Relaxed structures from a DFT study of these cases:
- N in place of one Ta atom in the top plane of the Ta(110) surface
- N in place of one Ta atom 2.2 Å below the Ta(110) surface
- N in place of one Ta atom 4.6 Å below the Ta(110) surface

They can include metastable forms, forms that only their symmetry keeps from distorting, and reference structures, such as a clean host or a free molecule. Many lattices were held, and may come from another functional. Learned potentials proposed many of the starting structures, and made any amorphous part.

A slab (1 N and 47 Ta atoms), relaxed in rev-vdW-DF2 with the first 16 atoms held:
48
Lattice="8.0841 0 0 -2.6947 7.6218 0 0 0 25.2" pbc="T T F"
Ta 4.042 0 5.5
Ta 6.737 0.953 5.5
Ta 1.347 1.906 5.5
Ta 4.042 2.858 5.5
Ta -1.347 3.811 5.5
Ta 1.347 4.764 5.5
Ta 4.042 5.716 5.5
Ta -1.347 6.669 5.5
Ta 0 0 7.834
Ta 2.695 0.953 7.834
Ta 5.389 1.906 7.834
Ta 0 2.858 7.834
Ta 2.695 3.811 7.834
Ta 5.389 4.764 7.834
Ta 0 5.716 7.834
Ta 2.695 6.669 7.834
Ta 4.04 0 10.142
Ta 4.042 5.714 10.144
Ta 6.735 0.949 10.159
Ta 1.346 1.904 10.158
Ta 4.042 2.857 10.156
Ta -1.345 3.808 10.158
Ta 1.349 4.765 10.159
Ta -1.348 6.668 10.156
Ta 0.018 0.004 12.484
Ta 2.689 0.953 12.521
Ta 5.397 1.942 12.49
Ta 0.003 2.852 12.511
Ta 2.693 3.787 12.484
Ta 5.389 4.76 12.498
Ta -0.036 5.691 12.49
Ta 2.683 6.673 12.478
Ta 4.034 0 14.842
Ta 6.713 0.931 14.758
Ta 4.034 2.866 14.828
Ta 1.355 4.785 14.759
Ta 4.014 5.731 14.802
Ta -1.363 6.667 14.828
Ta 1.354 1.895 14.941
Ta -1.341 3.8 14.958
Ta 0.022 0.162 16.958
Ta 5.563 2.078 16.987
Ta 2.544 3.728 16.959
Ta -0.11 5.487 16.987
Ta 2.903 0.799 17.141
Ta 2.651 6.693 17.095
N 6.641 3.872 17.17
Ta 4.976 5.05 17.239

A slab (1 N and 47 Ta atoms), relaxed in rev-vdW-DF2 with the first 16 atoms held:
48
Lattice="8.0841 0 0 -2.6947 7.6218 0 0 0 25.2" pbc="T T F"
Ta 4.042 0 5.5
Ta 6.737 0.953 5.5
Ta 1.347 1.906 5.5
Ta 4.042 2.858 5.5
Ta -1.347 3.811 5.5
Ta 1.347 4.764 5.5
Ta 4.042 5.716 5.5
Ta -1.347 6.669 5.5
Ta 0 0 7.834
Ta 2.695 0.953 7.834
Ta 5.389 1.906 7.834
Ta 0 2.858 7.834
Ta 2.695 3.811 7.834
Ta 5.389 4.764 7.834
Ta 0 5.716 7.834
Ta 2.695 6.669 7.834
Ta 4.035 0 10.138
Ta 6.734 0.948 10.136
Ta 4.045 5.709 10.139
Ta 1.343 1.911 10.167
Ta 4.034 2.862 10.154
Ta -1.341 3.808 10.167
Ta 1.348 4.764 10.172
Ta -1.341 6.663 10.154
Ta 5.364 1.924 12.444
Ta -2.668 7.603 12.444
Ta 2.68 0.968 12.496
Ta -0.006 2.849 12.544
Ta 2.685 3.796 12.516
Ta 5.409 4.754 12.496
Ta -0.011 5.701 12.517
Ta 2.688 6.659 12.481
Ta 6.632 0.803 14.599
Ta 3.99 0.01 14.822
Ta 4.084 2.853 14.818
Ta 4.07 5.67 14.822
Ta -1.365 6.706 14.819
Ta 1.387 4.82 14.852
Ta 1.243 1.973 15.049
Ta -1.248 3.735 15.049
N -0.601 2.008 16.208
Ta -0.015 0.148 16.988
Ta 5.534 1.941 16.988
Ta 2.764 3.784 17.018
Ta -0.047 5.772 17.018
Ta 2.805 0.86 17.107
Ta 5.265 4.837 17.108
Ta 2.685 6.654 17.08

A slab (1 N and 47 Ta atoms), relaxed in rev-vdW-DF2 with the first 16 atoms held:
48
Lattice="8.0841 0 0 -2.6947 7.6218 0 0 0 25.2" pbc="T T F"
Ta 4.042 0 5.5
Ta 6.737 0.953 5.5
Ta 1.347 1.906 5.5
Ta 4.042 2.858 5.5
Ta -1.347 3.811 5.5
Ta 1.347 4.764 5.5
Ta 4.042 5.716 5.5
Ta -1.347 6.669 5.5
Ta 0 0 7.834
Ta 2.695 0.953 7.834
Ta 5.389 1.906 7.834
Ta 0 2.858 7.834
Ta 2.695 3.811 7.834
Ta 5.389 4.764 7.834
Ta 0 5.716 7.834
Ta 2.695 6.669 7.834
Ta 6.733 0.966 10.149
Ta 4.041 2.84 10.141
Ta 1.331 4.756 10.141
Ta 4.04 5.714 10.144
Ta -1.333 6.67 10.149
Ta 4.029 0.007 10.165
Ta 1.343 1.899 10.169
Ta -1.337 3.801 10.165
Ta 2.717 3.843 12.444
Ta 5.35 7.567 12.442
Ta 2.642 0.998 12.546
Ta 5.392 1.897 12.486
Ta 0.061 2.823 12.546
Ta 5.399 4.753 12.476
Ta -0.009 5.717 12.486
Ta 2.681 6.675 12.476
Ta 6.66 3.814 14.746
Ta 1.376 7.551 14.746
Ta 3.976 2.796 14.827
Ta 1.311 4.681 14.827
Ta 4.011 5.672 14.845
Ta 6.859 0.917 14.867
Ta -1.422 6.772 14.867
N 0.657 0.929 15.862
Ta 2.546 1.027 16.717
Ta 0.121 2.743 16.717
Ta 5.415 1.86 17.041
Ta 5.451 4.664 17.041
Ta -0.051 5.725 17.041
Ta 2.58 6.694 17.041
Ta 2.754 3.895 17.105
Ta 5.215 7.376 17.42

A slab (1 N and 47 Ta atoms), relaxed in rev-vdW-DF2 with the first 16 atoms held:
48
Lattice="8.0841 0 0 -2.6947 7.6218 0 0 0 25.2" pbc="T T F"
Ta 4.042 0 5.5
Ta 6.737 0.953 5.5
Ta 1.347 1.906 5.5
Ta 4.042 2.858 5.5
Ta -1.347 3.811 5.5
Ta 1.347 4.764 5.5
Ta 4.042 5.716 5.5
Ta -1.347 6.669 5.5
Ta 0 0 7.834
Ta 2.695 0.953 7.834
Ta 5.389 1.906 7.834
Ta 0 2.858 7.834
Ta 2.695 3.811 7.834
Ta 5.389 4.764 7.834
Ta 0 5.716 7.834
Ta 2.695 6.669 7.834
Ta 6.743 0.979 10.149
Ta 4.041 2.842 10.139
Ta 1.325 4.751 10.149
Ta 4.036 5.722 10.14
Ta -1.332 6.677 10.138
Ta 4.033 0.008 10.172
Ta 1.355 1.901 10.167
Ta -1.34 3.807 10.15
Ta 2.706 3.84 12.431
Ta 5.372 4.779 12.43
Ta 5.368 7.605 12.431
Ta 2.656 0.983 12.548
Ta 5.37 1.915 12.491
Ta -0.013 5.735 12.491
Ta 2.691 6.675 12.473
Ta 0.039 2.833 12.67
Ta 1.44 7.559 14.748
Ta 6.884 1.062 14.819
N 0.08 2.805 14.762
Ta 3.925 2.803 14.837
Ta 6.428 4.032 14.783
Ta 1.296 4.592 14.819
Ta 4.028 5.73 14.82
Ta -1.331 6.801 14.838
Ta 2.64 0.994 16.774
Ta 0.066 2.814 16.824
Ta 5.387 1.921 17.049
Ta -0.013 5.717 17.049
Ta 2.662 6.695 17.025
Ta 2.718 3.884 17.134
Ta 5.394 4.763 17.114
Ta 5.331 7.58 17.134

A slab (1 N and 47 Ta atoms), relaxed in rev-vdW-DF2 with the first 16 atoms held:
48
Lattice="8.0841 0 0 -2.6947 7.6218 0 0 0 25.2" pbc="T T F"
Ta 4.042 0 5.5
Ta 6.737 0.953 5.5
Ta 1.347 1.906 5.5
Ta 4.042 2.858 5.5
Ta -1.347 3.811 5.5
Ta 1.347 4.764 5.5
Ta 4.042 5.716 5.5
Ta -1.347 6.669 5.5
Ta 0 0 7.834
Ta 2.695 0.953 7.834
Ta 5.389 1.906 7.834
Ta 0 2.858 7.834
Ta 2.695 3.811 7.834
Ta 5.389 4.764 7.834
Ta 0 5.716 7.834
Ta 2.695 6.669 7.834
Ta 4.075 2.848 10.109
Ta 1.323 4.784 10.114
Ta 4.046 5.73 10.146
Ta 4.028 0.009 10.164
Ta 6.742 0.956 10.18
Ta 1.355 1.905 10.16
Ta -1.333 3.8 10.152
Ta -1.348 6.674 10.179
Ta 2.801 3.966 12.291
Ta 5.372 1.878 12.502
Ta 5.44 4.738 12.498
Ta -0.002 5.702 12.509
Ta 2.648 6.718 12.509
Ta 5.365 7.589 12.541
Ta 2.642 0.999 12.598
Ta 0.069 2.8 12.59
N 1.939 2.758 13.728
Ta 3.928 2.855 14.784
Ta 1.31 4.622 14.8
Ta 3.958 5.67 14.839
Ta 6.652 0.886 14.858
Ta 6.682 3.715 14.88
Ta -1.429 6.519 14.872
Ta 1.252 7.562 14.96
Ta 1.279 1.657 15.324
Ta 5.212 1.8 16.995
Ta -0.044 5.66 17.025
Ta 2.532 3.751 17.076
Ta 5.286 4.642 17.094
Ta 2.677 6.505 17.106
Ta 5.237 7.515 17.086
Ta -0.301 2.888 17.234

A slab (1 N and 47 Ta atoms), relaxed in rev-vdW-DF2 with the first 16 atoms held:
48
Lattice="8.0841 0 0 -2.6947 7.6218 0 0 0 25.2" pbc="T T F"
Ta 4.042 0 5.5
Ta 6.737 0.953 5.5
Ta 1.347 1.906 5.5
Ta 4.042 2.858 5.5
Ta -1.347 3.811 5.5
Ta 1.347 4.764 5.5
Ta 4.042 5.716 5.5
Ta -1.347 6.669 5.5
Ta 0 0 7.834
Ta 2.695 0.953 7.834
Ta 5.389 1.906 7.834
Ta 0 2.858 7.834
Ta 2.695 3.811 7.834
Ta 5.389 4.764 7.834
Ta 0 5.716 7.834
Ta 2.695 6.669 7.834
Ta -1.342 3.83 10.091
Ta 1.331 4.774 10.094
Ta -1.344 6.666 10.145
Ta 1.33 7.609 10.091
Ta 6.72 0.964 10.218
Ta 1.332 1.907 10.159
Ta 4.035 5.729 10.159
Ta 4.073 2.835 10.324
Ta 2.877 1.086 12.464
Ta -0.176 2.753 12.468
N 4.096 2.818 12.455
Ta 2.364 4.043 12.461
Ta 5.323 4.545 12.464
Ta 0.006 5.71 12.485
Ta 2.733 6.867 12.468
Ta -2.57 7.532 12.461
Ta 4.071 2.836 14.598
Ta 6.7 0.977 14.717
Ta 1.33 1.917 14.775
Ta 1.327 4.776 14.831
Ta 4.023 5.726 14.775
Ta -1.359 6.675 14.79
Ta -1.346 3.838 14.855
Ta 1.32 7.609 14.855
Ta 8.07 0.008 16.973
Ta 2.695 1.008 17.023
Ta 5.381 1.909 17.006
Ta -0.006 2.841 17.043
Ta 2.7 3.805 17.01
Ta 5.335 4.742 17.023
Ta -0.024 5.731 17.02
Ta 2.706 6.677 17.043

A slab (1 N and 47 Ta atoms), relaxed in rev-vdW-DF2 with the first 16 atoms held:
48
Lattice="8.0841 0 0 -2.6947 7.6218 0 0 0 25.2" pbc="T T F"
Ta 4.042 0 5.5
Ta 6.737 0.953 5.5
Ta 1.347 1.906 5.5
Ta 4.042 2.858 5.5
Ta -1.347 3.811 5.5
Ta 1.347 4.764 5.5
Ta 4.042 5.716 5.5
Ta -1.347 6.669 5.5
Ta 0 0 7.834
Ta 2.695 0.953 7.834
Ta 5.389 1.906 7.834
Ta 0 2.858 7.834
Ta 2.695 3.811 7.834
Ta 5.389 4.764 7.834
Ta 0 5.716 7.834
Ta 2.695 6.669 7.834
Ta -1.209 4.007 9.964
Ta 1.312 7.571 10.131
Ta 1.331 1.898 10.179
Ta 1.41 4.751 10.165
Ta 4.04 5.698 10.179
Ta -1.38 6.724 10.165
Ta 6.64 1.042 10.303
Ta 4.158 2.796 10.303
N 5.974 2.732 11.413
Ta 2.731 0.939 12.497
Ta -0.25 2.741 12.46
Ta 2.576 3.804 12.509
Ta 5.362 4.488 12.46
Ta -0.036 5.666 12.493
Ta 2.669 6.699 12.497
Ta 5.423 7.508 12.509
Ta 6.632 0.867 14.747
Ta 3.996 2.731 14.747
Ta 1.273 1.802 14.802
Ta 1.282 4.65 14.81
Ta 3.969 5.612 14.802
Ta -1.433 6.57 14.81
Ta 6.685 3.738 14.864
Ta 1.253 7.488 14.866
Ta 5.316 1.803 17.015
Ta 2.623 3.707 17.018
Ta -0.078 5.607 17.034
Ta 5.315 7.52 17.019
Ta 2.623 0.867 17.063
Ta -0.067 2.73 17.051
Ta 5.29 4.659 17.051
Ta 2.637 6.573 17.063
